Relaxed structures: Fm-3m TiN(100) on P212121 KAs(001)

5 cells of TiN(100) on 1 of KAs(001), with [031] along [100]; the film is strained by −0.9% and −4.3% in the plane and +1.1% along its normal. The learned potential PET-MAD placed the film on the substrate, for up to three pairs of terminations. DFT then relaxed up to 6 Å on each side of the interface, with the rest of the substrate held and the rest of the film rigid, and the same atoms of each slab alone.

The interface (16 As, 16 K, 30 N and 30 Ti atoms), relaxed in r2SCAN+rVV10:
92
Lattice="6.4013 0 0 0 6.6334 0 0 0 48" pbc="T T F"
K 4.195 2.47 6.632
As 1.051 2.151 7.711
K 5.985 5.923 8.107
As 2.663 0.422 8.556
As 5.836 2.9 9.426
K 2.613 4.042 9.941
As 4.288 1.169 10.304
K 1.107 0.986 11.463
K 5.315 4.332 12.31
As 2.109 4.491 13.473
K 3.821 0.719 13.827
As 0.594 6.214 14.41
As 3.795 3.736 15.165
K 0.62 2.598 15.748
As 5.31 5.459 16.102
K 2.114 5.618 17.265
K 4.287 2.302 18.086
As 1.091 2.142 19.248
K 5.781 5.914 19.602
As 2.607 0.419 20.186
As 5.807 2.897 20.94
K 2.58 4.036 21.524
As 4.292 1.174 21.878
K 1.087 1.015 23.04
K 5.253 4.036 23.968
As 2.145 4.316 25.113
K 3.821 0.691 25.233
As 0.485 6.085 25.743
As 3.716 3.69 26.972
K 0.408 2.621 27.478
As 5.37 5.515 27.6
K 2.368 6.296 28.122
N 0.127 0.407 30.578
N 2.668 1.707 30.551
N 5.245 3.04 30.56
N 1.4 4.381 30.567
N 3.935 5.709 30.601
Ti 3.318 3.701 30.719
Ti 5.872 5.046 30.66
Ti 4.6 1.058 30.764
Ti 0.759 2.385 30.81
Ti 2.026 6.368 30.873
N 3.312 3.714 32.742
N 5.877 5.04 32.735
Ti 0.101 0.385 32.807
N 4.595 1.063 32.756
Ti 2.683 1.735 32.808
N 0.752 2.384 32.776
Ti 5.236 3.068 32.788
Ti 1.388 4.378 32.796
Ti 3.964 5.689 32.795
N 2.036 6.371 32.817
N 0.113 0.398 34.938
Ti 4.595 1.062 34.857
N 2.675 1.726 34.937
Ti 0.753 2.391 34.862
N 5.235 3.054 34.93
Ti 3.318 3.714 34.857
N 1.394 4.378 34.936
Ti 5.872 5.043 34.86
N 3.955 5.704 34.936
Ti 2.034 6.367 34.87
N 4.596 1.062 37.029
N 0.755 2.389 37.029
N 3.315 3.716 37.029
N 5.876 5.042 37.029
N 2.035 6.369 37.029
Ti 0.114 0.399 37.062
Ti 2.674 1.726 37.062
Ti 5.235 3.053 37.062
Ti 1.394 4.38 37.062
Ti 3.954 5.706 37.062
N 0.112 0.397 39.178
Ti 4.591 1.06 39.156
N 2.673 1.724 39.178
Ti 0.751 2.387 39.156
N 5.233 3.05 39.178
Ti 3.311 3.714 39.156
N 1.393 4.377 39.178
Ti 5.872 5.04 39.156
N 3.953 5.704 39.178
Ti 2.031 6.367 39.156
Ti 0.113 0.397 41.184
Ti 2.673 1.723 41.184
Ti 5.234 3.05 41.184
Ti 1.393 4.377 41.184
Ti 3.953 5.704 41.184
N 4.595 1.062 41.398
N 0.754 2.389 41.398
N 3.314 3.716 41.398
N 5.875 5.042 41.398
N 2.034 6.369 41.398

The strained slab of Fm-3m TiN(100) alone (30 N and 30 Ti atoms), relaxed in r2SCAN+rVV10:
60
Lattice="6.4013 0 0 0 6.6334 0 0 0 24" pbc="T T F"
N 0.111 0.414 6.597
N 2.671 1.741 6.597
N 5.231 3.068 6.597
N 1.391 4.394 6.597
N 3.951 5.721 6.597
Ti 4.591 1.078 6.796
Ti 0.751 2.404 6.796
Ti 3.311 3.731 6.796
Ti 5.872 5.058 6.796
Ti 2.031 6.384 6.796
Ti 0.111 0.414 8.83
N 4.591 1.078 8.783
Ti 2.671 1.741 8.83
N 0.751 2.405 8.783
Ti 5.232 3.068 8.83
N 3.311 3.731 8.783
Ti 1.391 4.394 8.83
N 5.872 5.058 8.783
Ti 3.951 5.721 8.83
N 2.031 6.385 8.783
Ti 4.591 1.078 10.882
Ti 0.75 2.404 10.882
Ti 3.311 3.731 10.882
Ti 5.872 5.058 10.882
Ti 2.031 6.384 10.882
N 0.111 0.414 10.959
N 2.671 1.741 10.959
N 5.231 3.068 10.959
N 1.391 4.394 10.959
N 3.951 5.721 10.959
Ti 0.11 0.415 13.086
N 4.592 1.078 13.054
Ti 2.671 1.742 13.086
N 0.751 2.404 13.054
Ti 5.231 3.068 13.086
N 3.312 3.731 13.054
Ti 1.391 4.395 13.086
N 5.873 5.058 13.054
Ti 3.951 5.722 13.086
N 2.032 6.384 13.054
N 0.109 0.413 15.203
Ti 4.588 1.076 15.18
N 2.67 1.739 15.203
Ti 0.748 2.402 15.18
N 5.23 3.066 15.203
Ti 3.308 3.729 15.18
N 1.389 4.393 15.203
Ti 5.869 5.056 15.18
N 3.95 5.719 15.203
Ti 2.028 6.382 15.18
Ti 0.109 0.412 17.209
Ti 2.67 1.739 17.209
Ti 5.23 3.066 17.209
Ti 1.39 4.392 17.209
Ti 3.95 5.719 17.209
N 4.591 1.078 17.423
N 0.751 2.405 17.423
N 3.311 3.731 17.423
N 5.872 5.058 17.423
N 2.031 6.384 17.423
